Relaxed structures: F-43m ZnSe(110) on P63/mmc LiO(10-12)

4 cells of ZnSe(110) on 3 of LiO(10-12), with [1-11] along [1-210]; the film is strained by +0.6% and −4.9% in the plane and +1.5% along its normal. The learned potential PET-MAD placed the film on the substrate, for up to three pairs of terminations. DFT then relaxed up to 6 Å on each side of the interface, with the rest of the substrate held and the rest of the film rigid, and the same atoms of each slab alone.

The interface (96 Li, 96 O, 40 Se and 40 Zn atoms), relaxed in r2SCAN+rVV10:
272
Lattice="-9.3014 0 0 -3.1005 -9.2752 0 0 0 50.4" pbc="T T F"
O -9.299 -8.118 6.617
O -6.198 -8.118 6.617
O -3.098 -8.118 6.617
Li -7.743 -4.009 6.842
Li -4.643 -4.009 6.842
Li -1.542 -4.009 6.842
O -9.292 -3.04 7.105
O -6.191 -3.04 7.105
O -3.091 -3.04 7.105
Li -7.757 -1.396 7.264
Li -4.657 -1.396 7.264
Li -1.556 -1.396 7.264
O -9.304 -0.16 7.377
O -6.203 -0.16 7.377
O -3.103 -0.16 7.377
Li -10.851 -8.326 7.496
Li -7.75 -8.326 7.496
Li -4.65 -8.326 7.496
Li -9.297 -6.481 7.536
Li -6.197 -6.481 7.536
Li -3.096 -6.481 7.536
O -9.295 -4.374 7.875
O -6.195 -4.374 7.875
O -3.094 -4.374 7.875
O -10.847 -6.6 8.701
O -7.747 -6.6 8.701
O -4.646 -6.6 8.701
Li -9.299 -2.637 9.011
Li -6.198 -2.637 9.011
Li -3.098 -2.637 9.011
O -7.749 -1.517 9.351
O -4.648 -1.517 9.351
O -1.548 -1.517 9.351
Li -9.306 -0.054 9.384
Li -6.206 -0.054 9.384
Li -3.105 -0.054 9.384
O -10.852 -7.882 9.519
O -7.751 -7.882 9.519
O -4.651 -7.882 9.519
Li -10.855 -4.728 9.474
Li -7.755 -4.728 9.474
Li -4.654 -4.728 9.474
Li -9.301 -6.793 9.869
Li -6.201 -6.793 9.869
Li -3.1 -6.793 9.869
O -7.749 -2.787 10.198
O -4.649 -2.787 10.198
O -1.548 -2.787 10.198
O -9.3 -5.082 10.816
O -6.199 -5.082 10.816
O -3.099 -5.082 10.816
Li -7.751 -1.076 11.241
Li -4.651 -1.076 11.241
Li -1.55 -1.076 11.241
O -9.301 -9.205 11.525
O -6.201 -9.205 11.525
O -3.101 -9.205 11.525
Li -10.852 -7.773 11.606
Li -7.751 -7.773 11.606
Li -4.651 -7.773 11.606
Li -9.301 -3.135 11.606
Li -6.201 -3.135 11.606
Li -3.1 -3.135 11.606
O -9.301 -6.341 11.687
O -6.201 -6.341 11.687
O -3.1 -6.341 11.687
Li -10.852 -5.195 11.971
Li -7.751 -5.195 11.971
Li -4.651 -5.195 11.971
O -9.301 -1.185 12.416
O -6.201 -1.185 12.416
O -3.1 -1.185 12.416
O -7.751 -3.531 12.985
O -4.651 -3.531 12.985
O -1.55 -3.531 12.985
Li -9.301 -8.796 13.43
Li -6.201 -8.796 13.43
Li -3.1 -8.796 13.43
O -10.852 -7.651 13.714
O -7.751 -7.651 13.714
O -4.651 -7.651 13.714
Li -9.301 -6.218 13.795
Li -6.201 -6.218 13.795
Li -3.1 -6.218 13.795
Li -7.751 -1.581 13.795
Li -4.651 -1.581 13.795
Li -1.55 -1.581 13.795
O -10.852 -4.786 13.876
O -7.751 -4.786 13.876
O -4.651 -4.786 13.876
Li -9.301 -3.64 14.16
Li -6.201 -3.64 14.16
Li -3.1 -3.64 14.16
O -10.852 -8.906 14.606
O -7.751 -8.906 14.606
O -4.651 -8.906 14.606
O -9.301 -1.976 15.174
O -6.201 -1.976 15.174
O -3.1 -1.976 15.174
Li -10.852 -7.242 15.619
Li -7.751 -7.242 15.619
Li -4.651 -7.242 15.619
O -9.301 -6.096 15.904
O -6.201 -6.096 15.904
O -3.101 -6.096 15.904
Li -10.852 -4.664 15.984
Li -7.751 -4.664 15.984
Li -4.651 -4.664 15.984
Li -9.301 -0.026 15.984
Li -6.201 -0.026 15.984
Li -3.1 -0.026 15.984
O -9.301 -3.232 16.065
O -6.201 -3.232 16.065
O -3.1 -3.232 16.065
Li -7.751 -2.086 16.349
Li -4.651 -2.086 16.349
Li -1.55 -2.086 16.349
O -9.301 -7.351 16.795
O -6.201 -7.351 16.795
O -3.1 -7.351 16.795
O -7.751 -0.422 17.363
O -4.651 -0.422 17.363
O -1.55 -0.422 17.363
Li -9.301 -5.687 17.809
Li -6.201 -5.687 17.809
Li -3.1 -5.687 17.809
O -7.751 -4.541 18.093
O -4.651 -4.541 18.093
O -1.55 -4.541 18.093
Li -10.852 -7.747 18.174
Li -7.751 -7.747 18.174
Li -4.651 -7.747 18.174
Li -9.301 -3.109 18.174
Li -6.201 -3.109 18.174
Li -3.1 -3.109 18.174
O -7.751 -1.677 18.254
O -4.651 -1.677 18.254
O -1.55 -1.677 18.254
Li -9.301 -0.531 18.538
Li -6.201 -0.531 18.538
Li -3.101 -0.531 18.538
O -10.842 -5.788 18.978
O -7.762 -5.793 18.972
O -4.649 -5.788 18.975
O -9.294 -8.089 19.561
O -6.208 -8.134 19.572
O -3.118 -8.104 19.56
Li -4.638 -4.094 19.919
Li -7.777 -4.13 19.966
Li -1.527 -4.125 19.959
O -6.205 -3.012 20.238
O -9.308 -3 20.321
O -3.08 -3 20.282
Li -9.312 -6.178 20.416
Li -6.212 -6.178 20.369
Li -3.096 -6.19 20.441
Li -7.776 -1.538 20.353
Li -4.629 -1.539 20.364
Li -1.543 -1.544 20.382
O -9.322 -0.105 20.398
O -6.186 -0.092 20.396
O -3.105 -0.121 20.435
Li -10.86 -8.276 20.71
Li -4.668 -8.24 20.748
Li -7.742 -8.239 20.765
O -6.237 -4.277 21.087
O -3.04 -4.255 21.145
O -9.289 -4.234 21.218
O -4.704 -6.482 21.807
O -7.777 -6.566 21.885
O -10.903 -6.489 21.89
Li -6.255 -2.506 22.101
Li -4.669 -4.578 22.183
Li -3.036 -2.565 22.228
Li -9.249 -2.486 22.295
O -7.746 -1.296 22.293
Li -10.809 -4.529 22.418
O -4.644 -1.513 22.373
O -10.873 -7.871 22.534
Li -7.718 -4.373 22.496
O -1.545 -1.431 22.488
Li -9.268 -0.087 22.495
Li -6.213 -0.117 22.468
O -4.673 -7.791 22.584
Li -3.132 -0.122 22.638
O -7.756 -7.886 22.671
Li -9.331 -6.914 23
Li -6.223 -6.849 23.035
O -4.683 -2.879 23.006
O -7.677 -2.493 23.233
Li -3.091 -7.043 23.262
O -1.486 -2.643 23.41
Zn -5.025 -2.908 24.938
Se -6.861 -4.375 25.119
Zn -1.443 -1.797 25.231
Se -3.608 -8.775 25.307
Se -9.859 -6.409 25.395
Se -3.749 -1.039 25.376
Zn -10.68 -8.571 25.958
Zn -7.614 -6.387 26.112
Se -3.756 -5.202 27.187
Zn -7.523 -3.128 27.241
Se -9.916 -2.957 27.253
Zn -4.226 -7.564 27.359
Zn -10.704 -5.249 27.44
Se -6.71 -0.806 27.528
Zn -4.297 -0.682 27.643
Se -6.629 -7.662 27.748
Zn -4.329 -4.295 29.347
Se -3.644 -8.788 29.427
Se -9.884 -6.46 29.412
Se -6.756 -4.089 29.387
Zn -1.195 -1.858 29.392
Zn -10.562 -8.808 29.491
Se -3.598 -1.947 29.527
Zn -7.488 -6.36 29.586
Zn -4.348 -7.652 31.473
Se -6.742 -7.645 31.474
Zn -10.549 -5.333 31.473
Se -3.642 -5.326 31.474
Se -9.843 -3.007 31.474
Zn -7.448 -3.014 31.473
Se -6.742 -0.688 31.474
Zn -4.348 -0.695 31.473
Zn -10.549 -8.811 33.5
Se -3.642 -8.804 33.5
Se -9.843 -6.485 33.5
Zn -7.448 -6.492 33.5
Se -6.742 -4.166 33.5
Zn -4.348 -4.173 33.5
Zn -1.247 -1.855 33.5
Se -3.642 -1.848 33.5
Zn -4.348 -7.652 35.526
Se -6.742 -7.645 35.526
Zn -10.549 -5.333 35.526
Se -3.642 -5.326 35.526
Se -9.843 -3.007 35.526
Zn -7.448 -3.014 35.526
Se -6.742 -0.688 35.526
Zn -4.348 -0.695 35.526
Zn -10.549 -8.811 37.553
Se -3.642 -8.804 37.553
Se -9.843 -6.485 37.553
Zn -7.448 -6.492 37.553
Se -6.742 -4.166 37.553
Zn -4.348 -4.173 37.553
Zn -1.247 -1.855 37.553
Se -3.642 -1.848 37.553
Zn -4.349 -7.638 39.548
Zn -10.55 -5.32 39.548
Zn -7.449 -3.001 39.548
Zn -4.349 -0.682 39.548
Se -6.752 -7.628 39.598
Se -3.651 -5.309 39.598
Se -9.852 -2.99 39.598
Se -6.752 -0.671 39.598
Se -3.646 -8.817 41.565
Se -9.847 -6.498 41.565
Se -6.746 -4.179 41.565
Se -3.646 -1.86 41.565
Zn -10.545 -8.839 41.695
Zn -7.444 -6.52 41.695
Zn -4.344 -4.201 41.695
Zn -1.243 -1.883 41.695
Zn -4.566 -7.3 43.145
Zn -10.767 -4.981 43.145
Zn -7.666 -2.662 43.145
Zn -4.566 -0.344 43.145
Se -6.809 -7.53 43.807
Se -3.708 -5.211 43.807
Se -9.909 -2.892 43.807
Se -6.809 -0.574 43.807

The strained slab of F-43m ZnSe(110) alone (40 Se and 40 Zn atoms), relaxed in r2SCAN+rVV10:
80
Lattice="-9.3014 0 0 -3.1005 -9.2752 0 0 0 32" pbc="T T F"
Se -4.57 -8.299 6.706
Se -10.771 -5.981 6.706
Se -7.67 -3.661 6.705
Se -4.57 -1.342 6.704
Zn -11.629 -8.069 7.37
Zn -8.528 -5.749 7.37
Zn -5.427 -3.431 7.369
Zn -2.327 -1.112 7.369
Zn -5.205 -7.289 8.818
Zn -2.104 -4.971 8.819
Zn -8.306 -2.652 8.818
Zn -5.204 -0.334 8.819
Se -7.607 -7.267 8.95
Se -4.506 -4.948 8.949
Se -1.407 -2.629 8.949
Se -7.606 -0.311 8.95
Se -4.513 -8.398 10.916
Se -10.713 -6.079 10.916
Se -7.613 -3.759 10.916
Se -4.512 -1.442 10.917
Zn -11.411 -8.408 10.967
Zn -8.31 -6.089 10.967
Zn -5.21 -3.771 10.966
Zn -2.109 -1.452 10.966
Se -7.601 -7.258 12.962
Zn -5.207 -7.265 12.962
Se -4.501 -4.939 12.962
Zn -2.106 -4.946 12.962
Zn -8.307 -2.627 12.962
Se -1.4 -2.62 12.962
Se -7.601 -0.301 12.962
Zn -5.207 -0.308 12.962
Zn -11.408 -8.424 14.988
Se -4.501 -8.417 14.989
Se -10.702 -6.098 14.989
Zn -8.307 -6.105 14.988
Se -7.601 -3.78 14.989
Zn -5.207 -3.787 14.988
Se -4.501 -1.461 14.989
Zn -2.106 -1.468 14.988
Se -7.601 -7.258 17.015
Zn -5.207 -7.265 17.015
Se -4.501 -4.939 17.015
Zn -2.106 -4.946 17.015
Zn -8.307 -2.627 17.015
Se -1.4 -2.62 17.015
Se -7.601 -0.301 17.015
Zn -5.207 -0.308 17.015
Zn -11.408 -8.424 19.041
Se -4.501 -8.417 19.041
Se -10.702 -6.098 19.041
Zn -8.307 -6.105 19.041
Se -7.601 -3.78 19.041
Zn -5.207 -3.787 19.041
Se -4.501 -1.461 19.041
Zn -2.106 -1.468 19.041
Zn -5.208 -7.252 21.036
Zn -2.107 -4.933 21.036
Zn -8.308 -2.614 21.036
Zn -5.208 -0.295 21.036
Se -7.611 -7.241 21.087
Se -4.51 -4.922 21.087
Se -1.41 -2.603 21.087
Se -7.611 -0.284 21.087
Se -4.505 -8.43 23.053
Se -10.706 -6.111 23.053
Se -7.605 -3.792 23.053
Se -4.505 -1.473 23.053
Zn -11.404 -8.452 23.183
Zn -8.303 -6.133 23.183
Zn -5.203 -3.815 23.183
Zn -2.103 -1.496 23.183
Zn -8.525 -9.232 24.633
Zn -5.425 -6.913 24.633
Zn -2.324 -4.594 24.633
Zn -8.525 -2.276 24.633
Se -7.668 -7.143 25.296
Se -4.567 -4.824 25.296
Se -1.467 -2.506 25.296
Se -7.668 -0.187 25.296

The interface (96 Li, 96 O, 40 Se and 40 Zn atoms), relaxed in r2SCAN+rVV10:
272
Lattice="-9.3014 0 0 -3.1005 -9.2752 0 0 0 51.2" pbc="T T F"
O -10.848 -4.707 6.607
O -7.748 -4.707 6.607
O -4.647 -4.707 6.607
Li -9.362 -6.879 6.818
Li -6.262 -6.879 6.818
Li -3.161 -6.879 6.818
Li -9.301 -3.835 6.822
Li -6.2 -3.835 6.822
Li -3.1 -3.835 6.822
O -10.9 -5.944 7.476
O -7.8 -5.944 7.476
O -4.699 -5.944 7.476
O -9.287 -8.188 8.149
O -6.186 -8.188 8.149
O -3.086 -8.188 8.149
Li -7.752 -4.292 8.528
Li -4.652 -4.292 8.528
Li -1.551 -4.292 8.528
O -9.298 -3.069 8.689
O -6.198 -3.069 8.689
O -3.097 -3.069 8.689
Li -7.762 -1.498 8.895
Li -4.662 -1.498 8.895
Li -1.562 -1.498 8.895
O -9.306 -0.236 8.863
O -6.206 -0.236 8.863
O -3.105 -0.236 8.863
Li -9.295 -6.313 9.016
Li -6.195 -6.313 9.016
Li -3.094 -6.313 9.016
Li -10.843 -8.313 9.118
Li -7.743 -8.313 9.118
Li -4.642 -8.313 9.118
O -9.305 -4.284 9.63
O -6.205 -4.284 9.63
O -3.104 -4.284 9.63
O -10.846 -6.626 10.266
O -7.746 -6.626 10.266
O -4.645 -6.626 10.266
Li -9.302 -2.638 10.64
Li -6.202 -2.638 10.64
Li -3.101 -2.638 10.64
O -7.75 -1.504 10.927
O -4.65 -1.504 10.927
O -1.55 -1.504 10.927
Li -9.305 -0.056 10.967
Li -6.205 -0.056 10.967
Li -3.104 -0.056 10.967
O -10.85 -7.906 11.091
O -7.75 -7.906 11.091
O -4.649 -7.906 11.091
Li -10.856 -4.7 11.068
Li -7.755 -4.7 11.068
Li -4.655 -4.7 11.068
Li -9.3 -6.786 11.419
Li -6.199 -6.786 11.419
Li -3.099 -6.786 11.419
O -7.751 -2.74 11.819
O -4.651 -2.74 11.819
O -1.55 -2.74 11.819
O -9.301 -5.086 12.387
O -6.201 -5.086 12.387
O -3.1 -5.086 12.387
Li -7.751 -1.076 12.833
Li -4.651 -1.076 12.833
Li -1.55 -1.076 12.833
O -9.301 -9.205 13.117
O -6.201 -9.205 13.117
O -3.101 -9.205 13.117
Li -10.852 -7.773 13.198
Li -7.751 -7.773 13.198
Li -4.651 -7.773 13.198
Li -9.301 -3.135 13.198
Li -6.201 -3.135 13.198
Li -3.1 -3.135 13.198
O -9.301 -6.341 13.279
O -6.201 -6.341 13.279
O -3.1 -6.341 13.279
Li -10.852 -5.195 13.563
Li -7.751 -5.195 13.563
Li -4.651 -5.195 13.563
O -9.301 -1.185 14.008
O -6.201 -1.185 14.008
O -3.1 -1.185 14.008
O -7.751 -3.531 14.576
O -4.651 -3.531 14.576
O -1.55 -3.531 14.576
Li -9.301 -8.796 15.022
Li -6.201 -8.796 15.022
Li -3.1 -8.796 15.022
O -10.852 -7.651 15.306
O -7.751 -7.651 15.306
O -4.651 -7.651 15.306
Li -9.301 -6.218 15.387
Li -6.201 -6.218 15.387
Li -3.1 -6.218 15.387
Li -7.751 -1.581 15.387
Li -4.651 -1.581 15.387
Li -1.55 -1.581 15.387
O -10.852 -4.786 15.468
O -7.751 -4.786 15.468
O -4.651 -4.786 15.468
Li -9.301 -3.64 15.752
Li -6.201 -3.64 15.752
Li -3.1 -3.64 15.752
O -10.852 -8.906 16.198
O -7.751 -8.906 16.198
O -4.651 -8.906 16.198
O -9.301 -1.976 16.766
O -6.201 -1.976 16.766
O -3.1 -1.976 16.766
Li -10.852 -7.242 17.211
Li -7.751 -7.242 17.211
Li -4.651 -7.242 17.211
O -9.301 -6.096 17.495
O -6.201 -6.096 17.495
O -3.101 -6.096 17.495
Li -10.852 -4.664 17.576
Li -7.751 -4.664 17.576
Li -4.651 -4.664 17.576
Li -9.301 -0.026 17.576
Li -6.201 -0.026 17.576
Li -3.1 -0.026 17.576
O -9.301 -3.232 17.657
O -6.201 -3.232 17.657
O -3.1 -3.232 17.657
Li -7.751 -2.086 17.941
Li -4.651 -2.086 17.941
Li -1.55 -2.086 17.941
O -9.301 -7.351 18.387
O -6.201 -7.351 18.387
O -3.1 -7.351 18.387
O -7.751 -0.422 18.955
O -4.651 -0.422 18.955
O -1.55 -0.422 18.955
Li -9.304 -5.695 19.399
Li -6.194 -5.681 19.386
Li -3.097 -5.683 19.38
O -4.643 -4.518 19.642
O -7.753 -4.555 19.679
O -1.553 -4.551 19.691
Li -6.197 -3.07 19.744
Li -3.101 -3.09 19.739
Li -4.643 -7.756 19.796
Li -10.876 -7.74 19.786
Li -7.73 -7.729 19.752
Li -9.308 -3.115 19.752
O -7.732 -1.665 19.842
O -1.564 -1.691 19.809
O -4.663 -1.65 19.856
Li -9.309 -0.55 20.087
Li -3.094 -0.517 20.121
Li -6.204 -0.487 20.172
O -4.637 -5.759 20.53
O -10.863 -5.797 20.578
O -7.739 -5.803 20.569
O -3.141 -8.186 21.141
O -6.158 -8.139 21.138
O -9.28 -8.111 21.182
Li -7.747 -4.072 21.509
Li -4.632 -4.062 21.496
Li -1.556 -4.085 21.554
O -6.215 -2.887 21.809
Li -9.32 -6.195 21.921
Li -3.17 -6.152 21.93
Li -6.08 -6.105 21.942
O -9.313 -3.003 21.915
O -3.101 -2.939 21.895
Li -7.808 -1.643 21.934
Li -1.561 -1.608 21.87
Li -4.649 -1.547 21.918
O -9.356 -0.219 21.94
O -3.077 -0.115 22.023
O -9.264 -9.25 22.203
Li -7.634 -8.229 22.278
Li -11.002 -8.394 22.362
Li -4.62 -8.373 22.432
O -9.286 -4.286 22.727
O -6.173 -4.132 22.664
O -3.063 -4.182 22.767
O -4.703 -6.61 23.236
O -10.883 -6.757 23.435
O -7.788 -6.64 23.435
Li -7.679 -4.695 23.716
Li -4.652 -4.105 23.799
Li -9.308 -7.954 23.941
Li -10.794 -4.737 23.864
O -11.151 -8.029 24.233
Li -3.266 -6.744 24.404
Li -6.052 -7.127 24.524
O -4.822 -5.783 24.505
O -7.874 -7.203 24.845
Se -4.54 -1.497 25.929
Se -4.518 -8.49 26.144
Se -7.669 -3.697 26.074
Zn -11.415 -8.045 26.292
Zn -8.413 -6.002 26.322
Se -10.807 -5.719 26.301
Zn -5.414 -3.558 26.72
Zn -2.336 -1.29 26.719
Zn -8.307 -2.614 28.141
Zn -5.193 -0.366 28.066
Se -7.598 -0.262 28.103
Zn -5.212 -7.352 28.155
Se -7.617 -7.299 28.219
Se -4.531 -5.002 28.352
Zn -2.126 -4.916 28.415
Se -1.395 -2.613 28.411
Zn -11.377 -8.48 30.214
Zn -8.275 -6.117 30.244
Se -7.642 -3.756 30.231
Se -4.546 -1.436 30.214
Se -4.486 -8.385 30.263
Se -10.681 -6.148 30.332
Zn -5.245 -3.766 30.319
Zn -2.146 -1.392 30.358
Se -7.609 -7.262 32.297
Zn -5.214 -7.269 32.297
Se -4.508 -4.943 32.297
Zn -2.114 -4.95 32.297
Zn -8.315 -2.631 32.297
Se -1.408 -2.624 32.297
Se -7.609 -0.305 32.297
Zn -5.214 -0.312 32.297
Zn -11.415 -8.428 34.323
Se -4.508 -8.421 34.323
Se -10.709 -6.102 34.323
Zn -8.315 -6.109 34.323
Se -7.609 -3.784 34.323
Zn -5.214 -3.79 34.323
Se -4.508 -1.465 34.323
Zn -2.114 -1.472 34.323
Se -7.609 -7.262 36.35
Zn -5.214 -7.269 36.349
Se -4.508 -4.943 36.35
Zn -2.114 -4.95 36.349
Zn -8.315 -2.631 36.349
Se -1.408 -2.624 36.35
Se -7.609 -0.305 36.35
Zn -5.214 -0.312 36.349
Zn -11.415 -8.428 38.376
Se -4.508 -8.421 38.376
Se -10.709 -6.102 38.376
Zn -8.315 -6.109 38.376
Se -7.609 -3.784 38.376
Zn -5.214 -3.79 38.376
Se -4.508 -1.465 38.376
Zn -2.114 -1.472 38.376
Zn -5.215 -7.255 40.371
Se -7.618 -7.245 40.421
Se -4.518 -4.926 40.421
Zn -2.115 -4.937 40.371
Zn -8.316 -2.618 40.371
Se -1.417 -2.607 40.421
Se -7.618 -0.288 40.421
Zn -5.215 -0.299 40.371
Se -4.512 -8.434 42.388
Se -10.713 -6.115 42.388
Se -7.613 -3.796 42.388
Se -4.512 -1.477 42.388
Zn -11.411 -8.456 42.518
Zn -8.311 -6.137 42.518
Zn -5.21 -3.818 42.518
Zn -2.11 -1.5 42.518
Zn -8.533 -9.236 43.968
Zn -5.432 -6.917 43.968
Zn -2.332 -4.598 43.968
Zn -8.533 -2.28 43.968
Se -7.675 -7.147 44.63
Se -4.575 -4.828 44.63
Se -1.474 -2.51 44.63
Se -7.675 -0.191 44.63
